Relaxed structures from a DFT study of the Si vacancy at the perfect 60° dislocation in Si (Fd-3m)

They can include metastable forms and reference structures, such as a clean host or a free molecule. Learned potentials proposed many of the starting structures, and made any amorphous part.

The defect in the dipole's cell (Si575), relaxed in r2SCAN:
575
Lattice="18.2425 -18.9558 -1.0481 21.6862 18.9558 0.6063 0 0 15.3992" pbc="T T T"
Si 17.63 -2.76 -0.056
Si 23.847 -0.363 -0.136
Si 25.991 0.479 -0.084
Si 19.8 -16.206 0.001
Si 22.092 -15.405 0.016
Si 15.479 -3.597 0.005
Si 22.127 -3.538 -0.021
Si 24.339 -2.705 0.006
Si 15.431 -15.431 0.059
Si 15.623 -13.08 0.119
Si 22.267 -13.035 0.066
Si 17.833 -12.251 0.078
Si 24.544 -12.271 0.111
Si 17.889 -9.888 0.098
Si 24.594 -9.875 0.111
Si 20.102 -9.08 0.079
Si 13.494 -6.836 0.135
Si 20.057 -6.713 0.052
Si 26.846 -6.644 0.133
Si 15.638 -5.953 0.082
Si 22.271 -5.909 0.056
Si 11.298 -3.172 0.138
Si 13.525 -9.158 0.159
Si 26.851 -9.073 0.174
Si 29.096 -5.757 0.202
Si 29.101 -3.302 0.166
Si 11.321 -9.894 0.314
Si 10.89 -0.925 0.33
Si 31.514 -2.614 0.369
Si 9.13 -6.138 0.469
Si 38.768 -0.426 0.509
Si 32.089 -0.275 0.517
Si 34.4 0.418 0.549
Si 6.915 -6.78 0.59
Si 9.144 -3.853 0.58
Si 30.353 3.853 0.611
Si 4.986 -2.75 0.746
Si 34.878 2.753 0.721
Si 33.007 6.751 0.836
Si 30.789 6.107 0.925
Si 5.426 -0.413 0.962
Si 7.703 0.309 1.035
Si 1.124 0.406 0.967
Si 8.396 2.618 1.131
Si 28.606 9.871 1.114
Si 10.845 3.29 1.345
Si 10.845 5.744 1.3
Si 26.495 6.757 1.309
Si 13.092 9.06 1.323
Si 26.428 9.089 1.298
Si 24.31 13.049 1.341
Si 17.692 5.911 1.441
Si 24.333 5.925 1.402
Si 13.101 6.634 1.367
Si 19.905 6.705 1.438
Si 19.847 9.069 1.403
Si 15.348 9.864 1.38
Si 22.06 9.869 1.375
Si 22.101 12.229 1.392
Si 15.39 12.261 1.378
Si 17.664 13.021 1.414
Si 24.457 15.405 1.411
Si 15.639 2.726 1.504
Si 17.853 3.545 1.527
Si 24.541 3.577 1.514
Si 17.822 15.391 1.462
Si 20.109 16.184 1.471
Si 28.825 1.411 1.569
Si 22.372 2.748 1.552
Si 13.977 -0.459 1.677
Si 20.537 -0.412 1.747
Si 16.118 0.387 1.673
Si 22.71 0.402 1.771
Si 18.731 -15.401 1.935
Si 18.76 -3.567 1.884
Si 14.375 -2.811 1.925
Si 20.945 -2.759 1.88
Si 27.202 -0.244 1.853
Si 16.485 -16.236 1.952
Si 18.921 -13.04 1.991
Si 14.563 -12.253 2.047
Si 21.162 -12.236 1.99
Si 21.22 -9.866 2.002
Si 16.79 -9.096 2.026
Si 23.461 -9.072 2.024
Si 16.738 -6.743 2.006
Si 23.43 -6.688 1.991
Si 18.923 -5.928 1.967
Si 25.667 -5.86 2.033
Si 12.361 -3.91 2.04
Si 25.569 -3.463 1.961
Si 27.824 -2.566 2.032
Si 14.604 -9.919 2.08
Si 27.976 -9.921 2.117
Si 30.23 -6.62 2.149
Si 12.428 -6.195 2.112
Si 10.223 -9.185 2.282
Si 32.517 -5.874 2.251
Si 32.629 -3.484 2.288
Si 34.976 -2.756 2.347
Si 31.033 0.806 2.343
Si 10.222 -6.88 2.351
Si 35.459 -0.42 2.435
Si 37.737 0.381 2.449
Si 5.866 -5.964 2.538
Si 8.122 -2.95 2.541
Si 5.936 -3.638 2.64
Si 31.486 3.07 2.573
Si 33.771 3.67 2.582
Si 34.037 5.972 2.746
Si 10.843 -0.897 2.777
Si 2.175 -0.406 2.891
Si 4.464 0.403 2.93
Si 29.717 6.779 2.913
Si 8.562 -0.669 2.957
Si 4.941 2.74 2.988
Si 29.686 9.092 3.001
Si 27.807 3.256 3.131
Si 7.293 3.464 3.058
Si 27.658 5.729 3.079
Si 7.418 5.855 3.092
Si 9.71 6.598 3.201
Si 11.966 9.901 3.23
Si 25.333 9.903 3.207
Si 25.355 12.236 3.25
Si 12.157 2.624 3.326
Si 14.295 5.876 3.313
Si 23.215 6.714 3.319
Si 16.489 9.071 3.314
Si 23.154 9.069 3.29
Si 18.729 9.857 3.328
Si 18.775 12.226 3.335
Si 21.017 13.022 3.327
Si 14.408 3.493 3.393
Si 21.028 5.911 3.368
Si 16.532 6.69 3.353
Si 21.185 15.384 3.384
Si 23.43 16.209 3.364
Si 12.69 0.304 3.505
Si 19.023 2.748 3.472
Si 25.595 2.735 3.456
Si 21.215 3.554 3.455
Si 17.225 -0.423 3.641
Si 19.388 0.399 3.643
Si 23.874 -0.433 3.728
Si 19.801 -16.202 3.846
Si 22.103 -3.572 3.826
Si 17.638 -2.767 3.8
Si 26.025 0.419 3.761
Si 15.377 -15.428 3.851
Si 22.088 -15.396 3.862
Si 15.61 -13.078 3.95
Si 22.265 -13.03 3.913
Si 17.825 -12.258 3.921
Si 17.88 -9.897 3.944
Si 20.093 -9.093 3.925
Si 20.044 -6.729 3.897
Si 15.64 -5.957 3.936
Si 22.257 -5.935 3.903
Si 15.49 -3.601 3.85
Si 11.218 -3.002 3.85
Si 24.315 -2.764 3.858
Si 24.541 -12.267 3.957
Si 24.592 -9.873 3.957
Si 13.537 -9.181 4.04
Si 26.849 -9.074 4.021
Si 13.51 -6.87 4.04
Si 26.842 -6.647 3.98
Si 29.092 -5.759 4.045
Si 29.088 -3.306 4.007
Si 11.331 -9.903 4.179
Si 31.498 -2.614 4.19
Si 32.019 -0.263 4.217
Si 9.133 -6.108 4.303
Si 34.361 0.424 4.319
Si 6.92 -6.776 4.423
Si 9.133 -3.807 4.401
Si 38.781 -0.433 4.358
Si 34.795 2.766 4.474
Si 5.01 -2.75 4.612
Si 30.725 3.795 4.71
Si 33.001 6.746 4.715
Si 1.113 0.411 4.809
Si 30.786 6.089 4.832
Si 5.522 -0.423 4.853
Si 28.603 9.866 4.948
Si 7.869 0.29 4.973
Si 8.429 2.625 4.993
Si 26.509 6.683 4.993
Si 26.437 9.037 5.055
Si 10.864 3.298 5.205
Si 10.852 5.748 5.155
Si 24.332 5.91 5.227
Si 13.106 6.635 5.219
Si 13.094 9.061 5.175
Si 15.351 9.861 5.232
Si 22.062 9.868 5.222
Si 22.102 12.23 5.243
Si 15.393 12.255 5.229
Si 24.315 13.047 5.196
Si 28.681 2.897 5.293
Si 17.688 5.908 5.293
Si 19.904 6.702 5.289
Si 19.847 9.068 5.254
Si 17.667 13.016 5.264
Si 17.827 15.383 5.31
Si 24.471 15.406 5.274
Si 20.11 16.18 5.318
Si 15.63 2.727 5.352
Si 22.329 2.738 5.397
Si 17.85 3.54 5.377
Si 24.483 3.562 5.356
Si 13.848 -0.5 5.501
Si 16.015 0.377 5.509
Si 20.54 -0.422 5.585
Si 22.7 0.394 5.592
Si 18.761 -3.575 5.739
Si 20.944 -2.768 5.731
Si 27.232 -0.348 5.734
Si 16.447 -16.228 5.765
Si 18.708 -15.407 5.768
Si 18.911 -13.047 5.838
Si 21.155 -12.247 5.84
Si 23.412 -6.713 5.843
Si 18.928 -5.934 5.819
Si 12.292 -3.734 5.805
Si 25.536 -3.522 5.816
Si 14.38 -2.809 5.762
Si 14.586 -12.274 5.904
Si 14.625 -9.948 5.941
Si 21.211 -9.878 5.853
Si 16.797 -9.097 5.878
Si 23.451 -9.092 5.875
Si 16.744 -6.743 5.858
Si 12.386 -6.059 5.929
Si 25.648 -5.901 5.888
Si 27.783 -2.657 5.888
Si 27.976 -9.916 5.966
Si 30.23 -6.611 5.996
Si 10.238 -9.142 6.127
Si 32.517 -5.861 6.092
Si 32.633 -3.466 6.122
Si 10.22 -6.84 6.192
Si 34.977 -2.748 6.184
Si 35.433 -0.407 6.239
Si 37.722 0.385 6.276
Si 31.369 0.644 6.254
Si 5.885 -5.969 6.385
Si 8.185 -2.953 6.41
Si 29.092 0.849 6.436
Si 5.981 -3.635 6.498
Si 33.97 3.63 6.497
Si 31.785 2.94 6.557
Si 34.066 5.953 6.604
Si 2.148 -0.4 6.724
Si 4.42 0.416 6.74
Si 4.935 2.747 6.829
Si 29.705 6.852 6.784
Si 8.763 -0.726 6.911
Si 7.29 3.48 6.898
Si 7.416 5.866 6.937
Si 29.7 9.15 6.851
Si 27.512 6.134 7.003
Si 9.709 6.605 7.05
Si 25.361 9.843 7.023
Si 27.56 3.853 7.101
Si 23.161 9.066 7.134
Si 11.966 9.908 7.079
Si 25.38 12.197 7.078
Si 12.167 2.598 7.188
Si 14.296 5.871 7.168
Si 21.041 5.907 7.214
Si 16.533 6.687 7.206
Si 23.231 6.714 7.159
Si 16.489 9.068 7.166
Si 18.729 9.854 7.179
Si 18.772 12.224 7.188
Si 21.013 13.02 7.177
Si 21.175 15.382 7.234
Si 23.413 16.214 7.206
Si 19.019 2.747 7.327
Si 25.554 2.771 7.303
Si 14.416 3.486 7.252
Si 21.208 3.548 7.316
Si 12.758 0.282 7.429
Si 17.223 -0.418 7.461
Si 19.399 0.398 7.48
Si 17.631 -2.761 7.644
Si 23.821 -0.414 7.553
Si 25.96 0.426 7.565
Si 19.783 -16.205 7.691
Si 15.464 -15.434 7.739
Si 22.08 -15.406 7.711
Si 15.48 -3.594 7.706
Si 22.105 -3.566 7.678
Si 24.314 -2.749 7.706
Si 15.629 -13.082 7.814
Si 22.263 -13.038 7.764
Si 17.835 -12.254 7.775
Si 24.541 -12.275 7.81
Si 17.887 -9.893 7.797
Si 24.591 -9.88 7.811
Si 20.098 -9.089 7.778
Si 13.5 -6.827 7.835
Si 20.047 -6.726 7.751
Si 26.842 -6.654 7.834
Si 15.643 -5.948 7.781
Si 22.259 -5.931 7.755
Si 11.299 -3.17 7.837
Si 13.541 -9.145 7.86
Si 26.849 -9.079 7.874
Si 29.095 -5.762 7.901
Si 29.092 -3.31 7.864
Si 11.342 -9.876 8.021
Si 10.89 -0.922 8.027
Si 31.532 -2.638 8.057
Si 9.129 -6.137 8.167
Si 38.757 -0.422 8.211
Si 32.224 -0.334 8.17
Si 34.49 0.396 8.22
Si 6.915 -6.78 8.286
Si 9.145 -3.852 8.278
Si 4.985 -2.749 8.439
Si 34.934 2.733 8.386
Si 30.788 3.846 8.523
Si 33.026 6.775 8.552
Si 5.42 -0.412 8.659
Si 7.699 0.31 8.732
Si 1.116 0.405 8.669
Si 30.813 6.131 8.663
Si 8.394 2.619 8.829
Si 28.601 9.871 8.813
Si 29.042 0.906 8.871
Si 28.648 3.158 9.006
Si 10.847 3.292 9.044
Si 10.846 5.745 9
Si 26.449 6.809 8.982
Si 13.092 9.063 9.023
Si 26.408 9.124 8.976
Si 24.317 13.034 9.02
Si 17.701 5.913 9.143
Si 24.311 5.929 9.098
Si 13.102 6.636 9.068
Si 19.918 6.703 9.138
Si 19.854 9.067 9.102
Si 15.349 9.868 9.08
Si 22.069 9.865 9.07
Si 22.104 12.226 9.088
Si 15.389 12.266 9.077
Si 17.664 13.026 9.113
Si 24.458 15.395 9.1
Si 15.656 2.731 9.214
Si 17.877 3.549 9.244
Si 24.47 3.579 9.222
Si 17.819 15.397 9.162
Si 20.106 16.188 9.171
Si 22.326 2.744 9.272
Si 13.981 -0.451 9.38
Si 16.122 0.391 9.378
Si 20.551 -0.412 9.451
Si 27.189 -0.292 9.517
Si 22.73 0.404 9.472
Si 18.73 -15.405 9.637
Si 18.762 -3.565 9.586
Si 14.382 -2.801 9.626
Si 20.947 -2.76 9.582
Si 16.487 -16.24 9.657
Si 18.919 -13.044 9.691
Si 14.577 -12.256 9.748
Si 21.16 -12.241 9.691
Si 21.216 -9.873 9.704
Si 16.798 -9.095 9.727
Si 23.455 -9.083 9.726
Si 16.741 -6.741 9.707
Si 23.42 -6.702 9.693
Si 18.925 -5.926 9.668
Si 25.655 -5.885 9.735
Si 12.367 -3.896 9.742
Si 25.547 -3.5 9.662
Si 27.786 -2.609 9.728
Si 14.614 -9.919 9.78
Si 27.975 -9.922 9.819
Si 12.44 -6.179 9.812
Si 30.228 -6.619 9.852
Si 10.243 -9.15 9.983
Si 32.516 -5.874 9.956
Si 32.627 -3.485 9.996
Si 31.156 0.71 9.979
Si 10.234 -6.852 10.052
Si 34.972 -2.758 10.052
Si 5.864 -5.952 10.23
Si 8.123 -2.946 10.237
Si 35.451 -0.422 10.163
Si 37.73 0.379 10.164
Si 5.935 -3.629 10.334
Si 33.966 3.623 10.33
Si 31.772 2.94 10.373
Si 34.059 5.952 10.446
Si 10.843 -0.887 10.472
Si 2.167 -0.409 10.592
Si 4.458 0.401 10.63
Si 29.731 6.841 10.638
Si 8.563 -0.665 10.653
Si 4.931 2.739 10.685
Si 29.706 9.143 10.707
Si 7.287 3.462 10.756
Si 7.415 5.854 10.792
Si 27.565 6.068 10.893
Si 9.708 6.597 10.902
Si 11.964 9.902 10.931
Si 25.326 9.921 10.908
Si 25.352 12.249 10.944
Si 12.159 2.63 11.026
Si 27.65 3.755 11.026
Si 14.299 5.88 11.013
Si 23.222 6.719 11.031
Si 16.491 9.076 11.014
Si 23.155 9.074 10.996
Si 18.733 9.859 11.027
Si 18.776 12.23 11.035
Si 21.02 13.024 11.025
Si 14.412 3.497 11.094
Si 21.037 5.913 11.077
Si 16.537 6.694 11.053
Si 21.182 15.387 11.084
Si 23.431 16.201 11.059
Si 12.691 0.31 11.204
Si 19.058 2.757 11.204
Si 25.586 2.804 11.169
Si 21.261 3.561 11.21
Si 17.237 -0.415 11.344
Si 19.405 0.405 11.348
Si 23.952 -0.381 11.423
Si 22.12 -3.547 11.529
Si 17.645 -2.759 11.502
Si 26.122 0.502 11.459
Si 19.796 -16.205 11.552
Si 15.432 -15.434 11.592
Si 22.084 -15.399 11.566
Si 22.263 -13.032 11.615
Si 17.834 -12.254 11.625
Si 17.887 -9.891 11.647
Si 20.1 -9.083 11.627
Si 20.054 -6.716 11.599
Si 15.647 -5.949 11.637
Si 22.268 -5.917 11.604
Si 15.497 -3.593 11.552
Si 11.222 -2.988 11.55
Si 24.336 -2.731 11.558
Si 15.623 -13.079 11.655
Si 24.54 -12.269 11.658
Si 24.591 -9.875 11.659
Si 13.55 -9.172 11.737
Si 26.848 -9.076 11.723
Si 13.518 -6.861 11.739
Si 26.839 -6.649 11.683
Si 29.087 -5.76 11.749
Si 29.075 -3.307 11.708
Si 11.345 -9.891 11.873
Si 31.483 -2.628 11.904
Si 9.141 -6.085 12.004
Si 31.958 -0.276 11.971
Si 6.924 -6.735 12.121
Si 9.137 -3.789 12.102
Si 38.769 -0.43 12.076
Si 34.328 0.42 12.054
Si 34.88 2.74 12.249
Si 5.01 -2.749 12.312
Si 30.84 3.789 12.361
Si 33.019 6.757 12.403
Si 1.107 0.407 12.517
Si 30.81 6.092 12.523
Si 5.523 -0.423 12.551
Si 28.606 9.918 12.646
Si 7.87 0.289 12.671
Si 8.426 2.625 12.69
Si 26.463 6.852 12.803
Si 26.417 9.162 12.813
Si 28.761 3.024 12.946
Si 10.86 3.299 12.902
Si 10.851 5.749 12.854
Si 13.106 6.637 12.918
Si 13.094 9.062 12.874
Si 15.35 9.864 12.933
Si 22.062 9.872 12.927
Si 22.102 12.233 12.943
Si 15.392 12.259 12.934
Si 24.316 13.047 12.902
Si 17.692 5.911 12.994
Si 24.342 5.942 12.957
Si 19.908 6.704 12.994
Si 19.849 9.07 12.955
Si 17.667 13.019 12.966
Si 17.823 15.387 13.018
Si 24.471 15.405 12.974
Si 20.107 16.181 13.022
Si 15.632 2.73 13.053
Si 17.852 3.544 13.084
Si 13.85 -0.494 13.199
Si 16.018 0.382 13.207
Si 22.449 2.777 13.165
Si 24.645 3.609 13.166
Si 20.577 -0.397 13.282
Si 22.747 0.423 13.291
Si 18.774 -3.56 13.44
Si 20.959 -2.747 13.432
Si 16.466 -16.233 13.507
Si 18.721 -15.408 13.488
Si 18.915 -13.045 13.543
Si 21.158 -12.241 13.543
Si 23.425 -6.694 13.544
Si 18.936 -5.921 13.52
Si 12.298 -3.721 13.504
Si 25.561 -3.481 13.516
Si 14.386 -2.801 13.462
Si 27.269 -0.266 13.489
Si 14.594 -12.268 13.603
Si 14.628 -9.943 13.642
Si 21.217 -9.87 13.554
Si 16.801 -9.09 13.579
Si 23.458 -9.078 13.576
Si 16.751 -6.735 13.558
Si 12.397 -6.044 13.628
Si 25.661 -5.873 13.588
Si 27.81 -2.6 13.595
Si 27.976 -9.916 13.667
Si 30.229 -6.611 13.698
Si 10.261 -9.11 13.818
Si 32.514 -5.859 13.8
Si 32.622 -3.462 13.838
Si 10.234 -6.815 13.891
Si 34.967 -2.748 13.895
Si 35.388 -0.402 13.979
Si 37.697 0.386 13.997
Si 31.255 0.71 14.001
Si 5.884 -5.958 14.093
Si 8.185 -2.949 14.113
Si 5.98 -3.628 14.202
Si 33.959 3.643 14.217
Si 28.996 1.074 14.296
Si 31.759 2.983 14.287
Si 34.074 5.961 14.297
Si 2.154 -0.402 14.424
Si 4.425 0.414 14.441
Si 4.938 2.746 14.53
Si 29.739 6.94 14.46
Si 29.723 9.22 14.536
Si 8.765 -0.724 14.612
Si 7.292 3.478 14.598
Si 7.417 5.865 14.638
Si 27.57 6.188 14.72
Si 9.709 6.605 14.75
Si 23.157 9.077 14.844
Si 11.966 9.908 14.779
Si 25.348 9.883 14.78
Si 25.373 12.226 14.808
Si 12.159 2.596 14.884
Si 14.405 3.485 14.946
Si 14.292 5.87 14.866
Si 21.041 5.912 14.924
Si 16.529 6.687 14.904
Si 23.227 6.724 14.879
Si 16.487 9.068 14.865
Si 18.727 9.855 14.878
Si 18.773 12.224 14.887
Si 21.013 13.02 14.878
Si 21.177 15.382 14.934
Si 23.415 16.212 14.908
Si 19.029 2.749 15.026
Si 21.223 3.553 15.024
Si 28.066 3.959 14.955
Si 12.755 0.281 15.129
Si 25.913 2.867 15.125
Si 17.226 -0.417 15.155
Si 19.404 0.401 15.171
